Relaxed structures from a DFT study of TaI2 adsorbed on Si-terminated TaSi2(10-12)

They can include metastable forms and reference structures, such as a clean host or a free molecule. Learned potentials proposed many of the starting structures, and made any amorphous part.

A slab (I2Si60Ta28), relaxed in rev-vdW-DF2 with the first 45 atoms held:
90
Lattice="14.3049 0 0 -4.6427 10.6756 0 0 0 25" pbc="T T F"
Si 10.787 1.638 6
Si 6.519 2.264 6.038
Si -0.298 5.197 6
Si 9.74 5.822 6.038
Si 2.923 8.755 6
Si -1.344 9.381 6.038
Si 13.721 0.529 6.488
Si 2.636 4.087 6.488
Si 5.857 7.646 6.488
Ta 8.317 0.564 6.88
Si 4.068 1.101 6.86
Ta 11.538 4.123 6.88
Si 7.289 4.66 6.86
Ta 0.454 7.681 6.88
Si 10.509 8.218 6.86
Ta 0.257 3.004 7.31
Ta 3.478 6.563 7.31
Ta 6.698 10.121 7.31
Ta 1.67 0.107 7.74
Ta 4.891 3.665 7.74
Ta 8.112 7.224 7.74
Si 9.069 3.049 7.759
Si -2.015 6.607 7.759
Si 1.205 10.166 7.759
Si 12.182 1.921 8.132
Si 1.098 5.48 8.132
Si 4.319 9.038 8.132
Si 6.761 2.045 8.581
Si 2.493 2.671 8.62
Si 9.981 5.604 8.581
Si 5.714 6.229 8.62
Si -1.103 9.162 8.581
Si 8.935 9.788 8.62
Si 9.695 0.936 9.069
Si -1.389 4.494 9.069
Si 1.831 8.053 9.069
Si 0.042 1.508 9.442
Si 3.263 5.067 9.442
Si 6.483 8.625 9.442
Ta 4.291 0.971 9.461
Ta 7.512 4.53 9.461
Ta 10.733 8.088 9.461
Ta 10.536 3.411 9.891
Ta -0.548 6.97 9.891
Ta 2.672 10.528 9.891
Ta 11.945 0.519 10.314
Si 5.053 3.444 10.304
Ta 0.866 4.092 10.324
Si 8.266 6.994 10.306
Ta 4.089 7.613 10.299
Si -2.825 10.559 10.306
Si 8.185 2.327 10.719
Si 11.401 5.885 10.707
Si 0.296 9.436 10.715
Si 12.781 3.087 11.18
Si 5.942 6.006 11.227
Si 1.683 6.628 11.168
Si 9.146 9.582 11.249
Si 4.921 10.19 11.158
Si 2.702 2.465 11.261
Si 5.675 1.364 11.68
Si 8.862 4.911 11.723
Si -2.2 8.483 11.715
Ta 0.293 1.411 12.033
Ta 3.538 4.972 12.007
Ta 6.724 8.518 12.026
Si 2.476 9.003 11.98
Si 10.395 1.923 12.208
Si -0.659 5.468 12.263
Ta 3.318 0.245 12.394
Ta 6.54 3.787 12.394
Ta 9.761 7.352 12.375
Ta 11.117 4.458 12.847
Si 12.224 0.289 12.95
Ta 7.908 0.857 12.85
Si 1.143 3.875 12.965
Si 4.339 7.462 12.974
Ta 0.074 8.077 12.954
Si 4.186 2.67 13.226
Si 7.334 6.234 13.239
Si -3.718 9.781 13.243
Si 12.783 2.676 13.595
Si 8.852 3.293 13.63
Si 2.018 6.373 13.576
Si -2.267 6.833 13.552
Si 5.041 9.829 13.589
Si 0.883 10.556 13.663
Ta 2.628 8.85 14.523
I 0.195 8.135 15.919
I 4.084 8.625 16.818

A slab (I2Si60Ta28), relaxed in rev-vdW-DF2 with the first 45 atoms held:
90
Lattice="14.3049 0 0 -4.6427 10.6756 0 0 0 25" pbc="T T F"
Si 10.787 1.638 6
Si 6.519 2.264 6.038
Si -0.298 5.197 6
Si 9.74 5.822 6.038
Si 2.923 8.755 6
Si -1.344 9.381 6.038
Si 13.721 0.529 6.488
Si 2.636 4.087 6.488
Si 5.857 7.646 6.488
Ta 8.317 0.564 6.88
Si 4.068 1.101 6.86
Ta 11.538 4.123 6.88
Si 7.289 4.66 6.86
Ta 0.454 7.681 6.88
Si 10.509 8.218 6.86
Ta 0.257 3.004 7.31
Ta 3.478 6.563 7.31
Ta 6.698 10.121 7.31
Ta 1.67 0.107 7.74
Ta 4.891 3.665 7.74
Ta 8.112 7.224 7.74
Si 9.069 3.049 7.759
Si -2.015 6.607 7.759
Si 1.205 10.166 7.759
Si 12.182 1.921 8.132
Si 1.098 5.48 8.132
Si 4.319 9.038 8.132
Si 6.761 2.045 8.581
Si 2.493 2.671 8.62
Si 9.981 5.604 8.581
Si 5.714 6.229 8.62
Si -1.103 9.162 8.581
Si 8.935 9.788 8.62
Si 9.695 0.936 9.069
Si -1.389 4.494 9.069
Si 1.831 8.053 9.069
Si 0.042 1.508 9.442
Si 3.263 5.067 9.442
Si 6.483 8.625 9.442
Ta 4.291 0.971 9.461
Ta 7.512 4.53 9.461
Ta 10.733 8.088 9.461
Ta 10.536 3.411 9.891
Ta -0.548 6.97 9.891
Ta 2.672 10.528 9.891
Ta 11.951 0.495 10.297
Si 5.036 3.439 10.306
Ta 0.858 4.078 10.321
Si 8.272 7 10.311
Ta 4.085 7.644 10.321
Si -2.812 10.562 10.305
Si 8.169 2.311 10.703
Si 11.404 5.88 10.734
Si 0.318 9.44 10.698
Si 12.782 3.094 11.162
Si 1.691 6.646 11.176
Si 9.155 9.565 11.228
Si 4.918 10.195 11.163
Si 2.703 2.463 11.262
Si 5.919 6.023 11.255
Si 5.657 1.356 11.711
Si 8.901 4.92 11.711
Si -2.204 8.487 11.69
Ta 0.287 1.394 12.005
Si 10.362 1.898 12
Ta 3.507 4.97 12.035
Ta 6.745 8.539 12.024
Si -0.698 5.505 12.243
Si 2.542 9.049 12.226
Ta 3.332 0.236 12.381
Ta 6.538 3.796 12.382
Ta 9.767 7.36 12.39
Ta 7.948 0.92 12.873
Ta 11.143 4.453 12.935
Ta 0.046 8.05 12.857
Si 12.186 0.328 12.972
Si 1.105 3.889 12.954
Si 4.358 7.418 12.958
Si 4.166 2.67 13.242
Si 7.384 6.242 13.232
Si -3.734 9.798 13.222
Si 12.945 2.636 13.56
Si 1.739 6.287 13.593
Si -2.231 6.949 13.616
Si 5.021 9.841 13.576
Si 0.998 10.439 13.626
Si 8.681 3.288 13.671
Ta 10.621 1.865 14.56
I 11.113 4.399 15.911
I 11.071 0.465 16.822

A slab (I2Si60Ta28), relaxed in rev-vdW-DF2 with the first 45 atoms held:
90
Lattice="14.3049 0 0 -4.6427 10.6756 0 0 0 25" pbc="T T F"
Si 10.787 1.638 6
Si 6.519 2.264 6.038
Si -0.298 5.197 6
Si 9.74 5.822 6.038
Si 2.923 8.755 6
Si -1.344 9.381 6.038
Si 13.721 0.529 6.488
Si 2.636 4.087 6.488
Si 5.857 7.646 6.488
Ta 8.317 0.564 6.88
Si 4.068 1.101 6.86
Ta 11.538 4.123 6.88
Si 7.289 4.66 6.86
Ta 0.454 7.681 6.88
Si 10.509 8.218 6.86
Ta 0.257 3.004 7.31
Ta 3.478 6.563 7.31
Ta 6.698 10.121 7.31
Ta 1.67 0.107 7.74
Ta 4.891 3.665 7.74
Ta 8.112 7.224 7.74
Si 9.069 3.049 7.759
Si -2.015 6.607 7.759
Si 1.205 10.166 7.759
Si 12.182 1.921 8.132
Si 1.098 5.48 8.132
Si 4.319 9.038 8.132
Si 6.761 2.045 8.581
Si 2.493 2.671 8.62
Si 9.981 5.604 8.581
Si 5.714 6.229 8.62
Si -1.103 9.162 8.581
Si 8.935 9.788 8.62
Si 9.695 0.936 9.069
Si -1.389 4.494 9.069
Si 1.831 8.053 9.069
Si 0.042 1.508 9.442
Si 3.263 5.067 9.442
Si 6.483 8.625 9.442
Ta 4.291 0.971 9.461
Ta 7.512 4.53 9.461
Ta 10.733 8.088 9.461
Ta 10.536 3.411 9.891
Ta -0.548 6.97 9.891
Ta 2.672 10.528 9.891
Ta 11.931 0.518 10.291
Si 5.053 3.468 10.335
Ta 0.871 4.06 10.335
Si 8.264 7.004 10.314
Ta 4.085 7.642 10.292
Si -2.83 10.557 10.284
Si 8.189 2.305 10.734
Si 11.405 5.878 10.681
Si 0.333 9.415 10.692
Si 2.769 2.47 11.129
Si 4.898 10.201 11.146
Si 12.779 3.042 11.15
Si 5.911 6.054 11.243
Si 1.724 6.59 11.171
Si 9.129 9.592 11.27
Si 5.707 1.373 11.574
Si 8.927 4.903 11.65
Si -2.214 8.458 11.701
Ta 6.711 8.559 12.027
Ta 0.347 1.403 12.052
Ta 3.538 4.92 12.124
Si -0.758 5.489 12.144
Si 10.387 1.926 12.242
Si 2.513 9.077 12.209
Ta 3.308 0.183 12.332
Ta 6.591 3.836 12.383
Ta 9.788 7.353 12.364
Ta 11.143 4.474 12.825
Ta 0.042 7.957 12.804
Si 12.263 0.352 12.93
Si 4.262 7.505 12.91
Ta 7.875 0.963 12.974
Si 1.008 3.926 13.04
Si 7.493 6.307 13.123
Si -3.697 9.739 13.25
Si 2.675 2.337 13.581
Si 12.947 2.835 13.586
Si 8.9 3.405 13.629
Si 1.759 6.268 13.608
Si -2.204 6.864 13.635
Si 5.065 9.927 13.554
Si 0.802 10.157 13.743
Ta 5.194 1.947 13.979
I 4.994 4.673 14.739
I 7.259 1.483 15.887

A slab (I2Si60Ta28), relaxed in rev-vdW-DF2 with the first 45 atoms held:
90
Lattice="14.3049 0 0 -4.6427 10.6756 0 0 0 25" pbc="T T F"
Si 10.787 1.638 6
Si 6.519 2.264 6.038
Si -0.298 5.197 6
Si 9.74 5.822 6.038
Si 2.923 8.755 6
Si -1.344 9.381 6.038
Si 13.721 0.529 6.488
Si 2.636 4.087 6.488
Si 5.857 7.646 6.488
Ta 8.317 0.564 6.88
Si 4.068 1.101 6.86
Ta 11.538 4.123 6.88
Si 7.289 4.66 6.86
Ta 0.454 7.681 6.88
Si 10.509 8.218 6.86
Ta 0.257 3.004 7.31
Ta 3.478 6.563 7.31
Ta 6.698 10.121 7.31
Ta 1.67 0.107 7.74
Ta 4.891 3.665 7.74
Ta 8.112 7.224 7.74
Si 9.069 3.049 7.759
Si -2.015 6.607 7.759
Si 1.205 10.166 7.759
Si 12.182 1.921 8.132
Si 1.098 5.48 8.132
Si 4.319 9.038 8.132
Si 6.761 2.045 8.581
Si 2.493 2.671 8.62
Si 9.981 5.604 8.581
Si 5.714 6.229 8.62
Si -1.103 9.162 8.581
Si 8.935 9.788 8.62
Si 9.695 0.936 9.069
Si -1.389 4.494 9.069
Si 1.831 8.053 9.069
Si 0.042 1.508 9.442
Si 3.263 5.067 9.442
Si 6.483 8.625 9.442
Ta 4.291 0.971 9.461
Ta 7.512 4.53 9.461
Ta 10.733 8.088 9.461
Ta 10.536 3.411 9.891
Ta -0.548 6.97 9.891
Ta 2.672 10.528 9.891
Ta 11.955 0.493 10.288
Si 5.035 3.437 10.31
Ta 0.86 4.075 10.315
Si 8.274 7.001 10.307
Ta 4.086 7.649 10.322
Si -2.813 10.556 10.311
Si 8.157 2.315 10.705
Si 11.399 5.884 10.718
Si 0.321 9.441 10.704
Si 12.787 3.08 11.162
Si 1.693 6.651 11.178
Si 9.152 9.566 11.236
Si 4.915 10.186 11.155
Si 2.699 2.457 11.267
Si 5.911 6.019 11.26
Si 5.658 1.352 11.719
Si 8.88 4.923 11.698
Si -2.222 8.471 11.721
Ta 0.284 1.397 12.022
Si 10.352 1.883 11.978
Ta 3.503 4.969 12.032
Ta 6.74 8.53 12.022
Si -0.697 5.492 12.223
Si 2.536 9.046 12.231
Ta 3.333 0.228 12.388
Ta 6.536 3.792 12.394
Ta 9.754 7.348 12.393
Ta 11.121 4.428 12.84
Ta 0.04 8.037 12.846
Ta 7.97 0.925 12.867
Si 1.111 3.877 12.948
Si 12.162 0.336 12.951
Si 4.359 7.453 12.959
Si 4.162 2.673 13.24
Si 7.372 6.237 13.233
Si -3.744 9.795 13.231
Si 12.895 2.677 13.585
Si 1.735 6.276 13.591
Si -2.239 6.87 13.63
Si 1.02 10.432 13.636
Si 8.707 3.337 13.686
Si 5.128 9.908 13.654
Ta 10.564 1.854 14.56
I 5.982 10.091 16.221
I 10.892 3.205 16.903

A slab (I2Si60Ta28), relaxed in rev-vdW-DF2 with the first 45 atoms held:
90
Lattice="14.3049 0 0 -4.6427 10.6756 0 0 0 25" pbc="T T F"
Si 10.787 1.638 6
Si 6.519 2.264 6.038
Si -0.298 5.197 6
Si 9.74 5.822 6.038
Si 2.923 8.755 6
Si -1.344 9.381 6.038
Si 13.721 0.529 6.488
Si 2.636 4.087 6.488
Si 5.857 7.646 6.488
Ta 8.317 0.564 6.88
Si 4.068 1.101 6.86
Ta 11.538 4.123 6.88
Si 7.289 4.66 6.86
Ta 0.454 7.681 6.88
Si 10.509 8.218 6.86
Ta 0.257 3.004 7.31
Ta 3.478 6.563 7.31
Ta 6.698 10.121 7.31
Ta 1.67 0.107 7.74
Ta 4.891 3.665 7.74
Ta 8.112 7.224 7.74
Si 9.069 3.049 7.759
Si -2.015 6.607 7.759
Si 1.205 10.166 7.759
Si 12.182 1.921 8.132
Si 1.098 5.48 8.132
Si 4.319 9.038 8.132
Si 6.761 2.045 8.581
Si 2.493 2.671 8.62
Si 9.981 5.604 8.581
Si 5.714 6.229 8.62
Si -1.103 9.162 8.581
Si 8.935 9.788 8.62
Si 9.695 0.936 9.069
Si -1.389 4.494 9.069
Si 1.831 8.053 9.069
Si 0.042 1.508 9.442
Si 3.263 5.067 9.442
Si 6.483 8.625 9.442
Ta 4.291 0.971 9.461
Ta 7.512 4.53 9.461
Ta 10.733 8.088 9.461
Ta 10.536 3.411 9.891
Ta -0.548 6.97 9.891
Ta 2.672 10.528 9.891
Ta 11.949 0.532 10.323
Si 5.05 3.437 10.309
Ta 0.873 4.05 10.292
Si 8.264 6.998 10.314
Ta 4.082 7.631 10.314
Si -2.81 10.556 10.31
Si 8.183 2.322 10.705
Si 11.38 5.877 10.705
Si 0.308 9.448 10.72
Si 1.708 6.632 11.145
Si 2.714 2.453 11.235
Si 12.773 3.074 11.152
Si 4.914 10.205 11.177
Si 5.931 6.021 11.256
Si 9.136 9.576 11.256
Si 5.639 1.353 11.728
Si 8.87 4.915 11.715
Si -2.202 8.477 11.727
Ta 0.296 1.421 12.03
Ta 3.523 4.969 12.022
Si -0.739 5.426 11.977
Ta 6.731 8.53 12.033
Si 10.396 1.93 12.234
Si 2.528 9.037 12.22
Ta 3.309 0.235 12.394
Ta 6.546 3.79 12.385
Ta 9.768 7.351 12.407
Ta 7.902 0.912 12.842
Ta 0.053 7.956 12.824
Si 1.12 3.937 12.946
Ta 11.162 4.485 12.857
Si 4.349 7.428 12.949
Si 12.222 0.327 12.956
Si 4.112 2.683 13.236
Si 7.379 6.233 13.24
Si -3.729 9.802 13.232
Si 12.948 2.8 13.625
Si 8.868 3.317 13.631
Si 1.892 6.321 13.644
Si 4.952 9.83 13.59
Si 0.984 10.402 13.622
Si -2.332 6.855 13.721
Ta -0.448 5.328 14.492
I 1.724 6.061 16.345
I -0.849 3.164 16.36
